Relaxed structures: Ca2PbI6

One point defect at a time was put into Ca2PbI6: I vacancy (site 1 of 3); I vacancy (site 3 of 3). The perfect cell has 36 atoms. Its lattice was held, and the atoms relaxed.

Ca2PbI6 (R-3m), relaxed in r2SCAN+D3(BJ) (VASP):
{"group": "R-3m", "cell": {"a": 4.512, "c": 63.457}, "sites": [["Ca", "6c", 0, 0, 0.4452], ["I", "6c", 0, 0, 0.0841], ["I", "6c", 0, 0, 0.1938], ["I", "6c", 0, 0, 0.3032], ["Pb", "3a", 0, 0, 0]]}

Ca2PbI6 (R-3m), relaxed in rev-vdW-DF2 (VASP):
{"group": "R-3m", "cell": {"a": 4.492, "c": 63.119}, "sites": [["Ca", "6c", 0, 0, 0.4452], ["I", "6c", 0, 0, 0.0839], ["I", "6c", 0, 0, 0.1935], ["I", "6c", 0, 0, 0.3026], ["Pb", "3a", 0, 0, 0]]}

A neutral I vacancy (site 1 of 3) in Ca2PbI6 (R-3m), 36-atom cell, spin-polarized, relaxed in r2SCAN+D3(BJ) (VASP):
{"group": "R3m", "cell": {"a": 9.023, "c": 63.457}, "sites": [["Ca", "3a", 0, 0, 0.4453], ["Ca", "3a", 0, 0, 0.5547], ["Ca", "9b", 0.0002, 0.5001, 0.5548], ["Ca", "9b", 0.1711, 0.3422, 0.778], ["I", "3a", 0, 0, 0.1938], ["I", "3a", 0, 0, 0.3035], ["I", "3a", 0, 0, 0.6971], ["I", "3a", 0, 0, 0.8048], ["I", "3a", 0, 0, 0.9159], ["I", "9b", 0.0014, 0.5007, 0.084], ["I", "9b", 0.0015, 0.5007, 0.3035], ["I", "9b", 0.0025, 0.5013, 0.6973], ["I", "9b", 0.1669, 0.3337, 0.2492], ["I", "9b", 0.1669, 0.3339, 0.5271], ["I", "9b", 0.167, 0.334, 0.1395], ["Pb", "3a", 0, 0, 0.0001], ["Pb", "9b", 0.0003, 0.5002, 0.0004]]}

A neutral I vacancy (site 1 of 3) in Ca2PbI6 (R-3m), 36-atom cell, spin-polarized, relaxed in rev-vdW-DF2 (VASP):
{"group": "R3m", "cell": {"a": 8.985, "c": 63.119}, "sites": [["Ca", "3a", 0, 0, 0.4452], ["Ca", "3a", 0, 0, 0.5547], ["Ca", "9b", 0.0002, 0.5001, 0.5548], ["Ca", "9b", 0.1707, 0.3415, 0.778], ["I", "3a", 0, 0, 0.1935], ["I", "3a", 0, 0, 0.3029], ["I", "3a", 0, 0, 0.6976], ["I", "3a", 0, 0, 0.8051], ["I", "3a", 0, 0, 0.9162], ["I", "9b", 0.0012, 0.5006, 0.0837], ["I", "9b", 0.0017, 0.5009, 0.3029], ["I", "9b", 0.0031, 0.5016, 0.6979], ["I", "9b", 0.1668, 0.3336, 0.2494], ["I", "9b", 0.1669, 0.3338, 0.5268], ["I", "9b", 0.167, 0.3341, 0.1397], ["Pb", "3a", 0, 0, 0], ["Pb", "9b", 0.0007, 0.5003, 0.0004]]}

A neutral I vacancy (site 3 of 3) in Ca2PbI6 (R-3m), 36-atom cell, spin-polarized, relaxed in r2SCAN+D3(BJ) (VASP):
{"group": "R3m", "cell": {"a": 9.023, "c": 63.457}, "sites": [["Ca", "3a", 0, 0, 0.4448], ["Ca", "3a", 0, 0, 0.556], ["Ca", "9b", 0.0003, 0.5002, 0.4451], ["Ca", "9b", 0.1667, 0.3334, 0.8887], ["I", "3a", 0, 0, 0.0841], ["I", "3a", 0, 0, 0.1943], ["I", "3a", 0, 0, 0.6922], ["I", "3a", 0, 0, 0.8063], ["I", "3a", 0, 0, 0.9162], ["I", "9b", 0.002, 0.501, 0.1945], ["I", "9b", 0.0024, 0.5012, 0.9167], ["I", "9b", 0.1671, 0.3343, 0.1394], ["I", "9b", 0.1674, 0.3349, 0.4173], ["I", "9b", 0.1681, 0.3362, 0.0304], ["I", "9b", 0.1682, 0.3364, 0.6369], ["Pb", "3a", 0, 0, 0.9999], ["Pb", "9b", 0.0273, 0.5137, 0.9989]]}

A neutral I vacancy (site 3 of 3) in Ca2PbI6 (R-3m), 36-atom cell, spin-polarized, relaxed in rev-vdW-DF2 (VASP):
{"group": "R3m", "cell": {"a": 8.985, "c": 63.119}, "sites": [["Ca", "3a", 0, 0, 0.4447], ["Ca", "3a", 0, 0, 0.5559], ["Ca", "9b", 0.0003, 0.5002, 0.4452], ["Ca", "9b", 0.1667, 0.3335, 0.8886], ["I", "3a", 0, 0, 0.0839], ["I", "3a", 0, 0, 0.1939], ["I", "3a", 0, 0, 0.6929], ["I", "3a", 0, 0, 0.8066], ["I", "3a", 0, 0, 0.9163], ["I", "9b", 0.0022, 0.5011, 0.1941], ["I", "9b", 0.0027, 0.5014, 0.9169], ["I", "9b", 0.1672, 0.3345, 0.1397], ["I", "9b", 0.1676, 0.3351, 0.417], ["I", "9b", 0.1678, 0.3356, 0.031], ["I", "9b", 0.1678, 0.3357, 0.6364], ["Pb", "3a", 0, 0, 0.0001], ["Pb", "9b", 0.0263, 0.5132, 0.9988]]}
